Relaxed surfaces of CuTi4N2 (R-3m)

Miller indices refer to the conventional cell with roughly a = 3.0 Å, c = 33.5 Å. A slab's termination, or an adsorbate's site, needn't be the most stable one. Unless it was free, the lattice is the bulk crystal's, which may come from another functional.

A (0001) slab (1 Cu, 2 N and 4 Ti atoms, net moment 1.2 μB), relaxed in r2SCAN with the first 2 atoms held:
7
Lattice="2.981 0 0 -1.4905 2.5816 0 0 0 23.8731" pbc="T T F"
N 1.49 0.861 10.575
Ti 0 0 11.751
Cu 0 0 7.426
Ti 0 1.721 9.396
Ti 0 1.721 14.188
N 1.49 0.861 15.357
Ti 0 0 16.514

A (10-17) slab (5 Cu, 10 N and 20 Ti atoms, net moment 3 μB), relaxed in r2SCAN with the first 7 atoms held:
35
Lattice="2.981 0 0 -1.4905 12.7505 0 0 0 24.2354" pbc="T T F"
Ti 1.49 3.993 11.922
Ti 1.49 11.318 11.901
N 0 5.436 12.124
Cu 0 9.092 12.118
N 0 12.747 12.111
Ti 0 1.44 12.314
Ti 1.49 6.865 12.335
Ti 1.49 8.971 7.409
N 0 10.342 7.44
Ti 1.49 1.666 7.468
N -0.001 3.061 7.516
Ti 1.49 4.465 7.844
Ti 1.49 11.719 7.811
Cu 0 6.807 7.882
Ti 0 10.084 9.609
Ti 0 2.77 9.661
Cu 1.49 7.856 9.814
N 1.49 11.534 9.841
N 1.49 4.219 9.861
Ti 1.491 0.248 10.007
Ti 0 5.634 10.091
Ti 0 12.549 14.145
Ti 0 5.184 14.228
N 0 1.213 14.374
N 1.49 6.649 14.395
Cu 1.491 10.327 14.421
Ti 1.491 2.663 14.575
Ti 0 8.099 14.626
Ti 0 0.968 16.392
Ti 1.491 6.465 16.424
Cu 0 11.376 16.353
N 1.491 2.372 16.719
Ti 0.001 3.767 16.767
N 0 7.841 16.795
Ti 1.491 9.212 16.826

A (1 0 -1 10) slab (5 Cu, 10 N and 20 Ti atoms, net moment 3.7 μB), relaxed in r2SCAN with the first 13 atoms held:
35
Lattice="2.981 0 0 0 14.1542 0 0 0 24.3763" pbc="T T F"
Ti 1.49 8.203 10.823
Ti 1.49 5.302 10.877
N 0 6.746 10.855
Cu 0 3.139 11.449
Ti 1.49 0.977 12.021
N 0 13.687 12.044
Ti 1.49 12.23 12.075
Ti 0 6.871 12.927
N 1.49 8.315 12.905
Ti 0 9.772 12.873
Cu 1.49 4.709 13.499
N 1.49 1.102 14.093
Ti 0 2.546 14.071
Cu 0 0.414 7.822
N 0 10.609 7.881
Ti 1.49 12.034 8.008
Ti 1.49 9.222 8.062
N 1.49 5.161 8.69
Ti 0 6.59 8.823
Ti 0 3.802 8.876
Cu 1.49 1.684 9.498
Ti 0 10.657 10.044
N 1.49 12.132 10.015
Ti 0 13.57 10.007
Ti 0 13.78 14.156
Ti 1.49 11.318 14.896
Ti 1.49 8.388 14.975
N 0 9.848 14.954
Cu 0 6.102 15.291
Ti 1.49 1.262 16.126
Ti 1.49 4.034 16.059
N 0 2.677 16.252
Ti 0 12.856 16.857
Ti 0 10.083 16.974
N 1.49 11.484 17.049

A (10-14) slab (10 Cu, 20 N and 40 Ti atoms, net moment 8.4 μB), relaxed in r2SCAN with the first 24 atoms held:
70
Lattice="2.981 0 0 0 23.5064 0 0 0 27.042" pbc="T T F"
N 0 9.678 11.586
N 0 21.431 11.586
Ti 1.49 11.039 12.069
Ti 1.49 22.792 12.069
Cu 0 1.512 12.287
Cu 0 13.265 12.287
Ti 1.49 3.738 12.505
Ti 1.49 15.492 12.505
N 0 5.1 12.988
N 0 16.853 12.988
Ti 1.49 6.476 13.466
Ti 1.49 18.229 13.466
Ti 0 9.057 13.576
Ti 0 20.811 13.576
N 1.49 10.434 14.054
N 1.49 22.187 14.054
Ti 0 0.042 14.537
Ti 0 11.795 14.537
Cu 1.49 2.268 14.755
Cu 1.49 14.021 14.755
Ti 0 4.495 14.973
Ti 0 16.248 14.973
N 1.49 5.856 15.456
N 1.49 17.609 15.456
Ti 1.49 2.584 7.521
Ti 1.49 13.884 7.828
N 0 3.908 7.896
N 0 15.24 7.98
Cu 0 0.716 8.412
Ti 1.49 16.569 8.543
Ti 1.49 5.127 8.589
Ti 0 7.728 8.715
Ti 0 19.278 8.754
N 1.49 9.061 9.049
N 1.49 20.628 9.065
Ti 0 10.363 9.637
Ti 0 21.936 9.584
Ti 0 3.122 9.94
Cu 1.49 12.591 10.078
Ti 0 14.74 10.081
Cu 1.49 0.95 10.256
N 1.49 4.448 10.523
N 1.49 16.114 10.529
Ti 0 5.816 11.01
Ti 0 17.498 10.967
Ti 1.49 8.32 11.087
Ti 1.49 20.035 11.132
Ti 0 19.005 15.91
Ti 0 7.214 15.955
Ti 1.49 9.718 16.032
Ti 1.49 21.542 16.075
N 0 11.086 16.519
N 0 22.926 16.513
Cu 0 14.583 16.786
Ti 1.49 0.794 16.961
Cu 0 2.942 16.964
Ti 1.49 12.411 17.102
Ti 1.49 5.17 17.405
Ti 1.49 17.104 17.458
N 0 6.473 17.993
N 0 18.412 17.977
Ti 1.49 7.805 18.327
Ti 1.49 19.762 18.288
Ti 0 10.406 18.453
Ti 0 22.471 18.499
Cu 1.49 14.817 18.63
N 1.49 0.293 19.062
N 1.49 11.626 19.146
Ti 0 1.65 19.214
Ti 0 12.95 19.521
